Relaxed structures: Fm-3m Al(111) on P6/mmm LaCu2(0001)

7 cells of Al(111) on 3 of LaCu2(0001), with [12-3] along [1-100]; the film is strained by −0.3% and −0.3% in the plane and +0.4% along its normal. The learned potential PET-MAD placed the film on the substrate, for up to three pairs of terminations. DFT then relaxed up to 6 Å on each side of the interface, with the rest of the substrate held and the rest of the film rigid, and the same atoms of each slab alone.

The strained slab of Fm-3m Al(111) alone (Al42), relaxed in r2SCAN+rVV10:
42
Lattice="0 7.4189 0 -6.425 -3.7095 0 0 0 25.6" pbc="T T F"
Al -5.512 -1.357 6.988
Al -0.923 0.233 6.988
Al -3.676 0.763 6.988
Al -1.84 2.883 6.988
Al -4.594 3.413 6.988
Al -0.005 5.003 6.988
Al -2.758 5.532 6.988
Al -4.293 -2.436 9.323
Al -2.457 -0.316 9.323
Al -5.211 0.214 9.323
Al -0.621 1.804 9.323
Al -3.375 2.333 9.323
Al -6.128 2.863 9.323
Al -1.539 4.453 9.323
Al -5.83 -2.968 11.648
Al -3.994 -0.848 11.648
Al -2.159 1.271 11.648
Al -4.912 1.801 11.648
Al -0.323 3.391 11.648
Al -3.076 3.921 11.648
Al -1.241 6.041 11.648
Al -5.524 -1.378 13.953
Al -0.935 0.212 13.953
Al -3.688 0.742 13.953
Al -1.853 2.861 13.953
Al -4.606 3.391 13.953
Al -0.017 4.981 13.953
Al -2.771 5.511 13.953
Al -4.299 -2.441 16.254
Al -2.463 -0.322 16.254
Al -5.217 0.208 16.254
Al -0.628 1.798 16.254
Al -3.381 2.328 16.254
Al -6.135 2.858 16.254
Al -1.546 4.448 16.254
Al -5.833 -2.974 18.576
Al -3.998 -0.855 18.576
Al -2.162 1.265 18.576
Al -4.916 1.795 18.576
Al -0.326 3.385 18.576
Al -3.08 3.915 18.576
Al -1.244 6.034 18.576

The interface (Al42Cu18La9), relaxed in r2SCAN+rVV10:
69
Lattice="0 7.4189 0 -6.425 -3.7095 0 0 0 38.4" pbc="T T F"
Cu -4.278 -2.464 7.412
Cu -6.42 -1.229 7.409
Cu -2.137 -1.229 7.409
Cu -6.42 1.245 7.412
Cu -2.136 1.245 7.412
Cu -4.278 2.481 7.409
La -6.419 -3.705 9.168
La -4.277 0.005 9.168
La -2.136 3.714 9.168
Cu -4.282 -2.47 11.091
Cu -2.143 -1.233 11.093
Cu -6.424 1.24 11.091
Cu -2.141 1.24 11.091
Cu -4.284 2.476 11.093
Cu -0.001 2.476 11.093
La -4.281 0.002 12.972
La -2.15 3.718 12.975
La -0.002 7.413 12.976
Cu -4.292 -2.466 14.888
Cu -2.139 -1.232 14.894
Cu -6.423 1.23 14.885
Cu -2.132 1.244 14.885
Cu -4.283 2.477 14.896
Cu 0 2.474 14.868
La -4.273 0.018 16.741
La -2.154 3.715 16.747
La -6.41 3.7 16.762
Al -4.238 2.482 19.24
Al -5.095 -2.257 19.382
Al -6.126 0.399 19.389
Al -1.48 1.897 19.385
Al -3.296 -0.176 19.672
Al -2.401 4.619 19.689
Al -0.567 6.716 19.709
Al -4.872 -0.716 21.842
Al -3.012 1.456 21.809
Al -5.736 1.917 21.823
Al -1.156 3.528 21.847
Al -3.975 4.052 21.807
Al -0.267 0.92 21.854
Al -2.102 6.188 21.919
Al -3.629 -1.761 24.174
Al -6.383 -1.231 24.174
Al -1.794 0.359 24.174
Al -4.547 0.889 24.174
Al -2.712 3.008 24.174
Al -5.465 3.538 24.174
Al -0.876 5.128 24.174
Al -5.159 -2.291 26.479
Al -3.323 -0.171 26.479
Al -6.077 0.359 26.479
Al -1.488 1.949 26.479
Al -4.241 2.478 26.479
Al -2.406 4.598 26.479
Al -0.57 6.718 26.479
Al -4.852 -0.704 28.78
Al -0.263 0.885 28.78
Al -3.016 1.415 28.78
Al -5.77 1.945 28.78
Al -1.18 3.535 28.78
Al -3.934 4.065 28.78
Al -2.098 6.185 28.78
Al -3.633 -1.767 31.103
Al -6.386 -1.237 31.103
Al -1.797 0.352 31.103
Al -4.551 0.882 31.103
Al -2.715 3.002 31.103
Al -5.468 3.532 31.103
Al -0.879 5.122 31.103
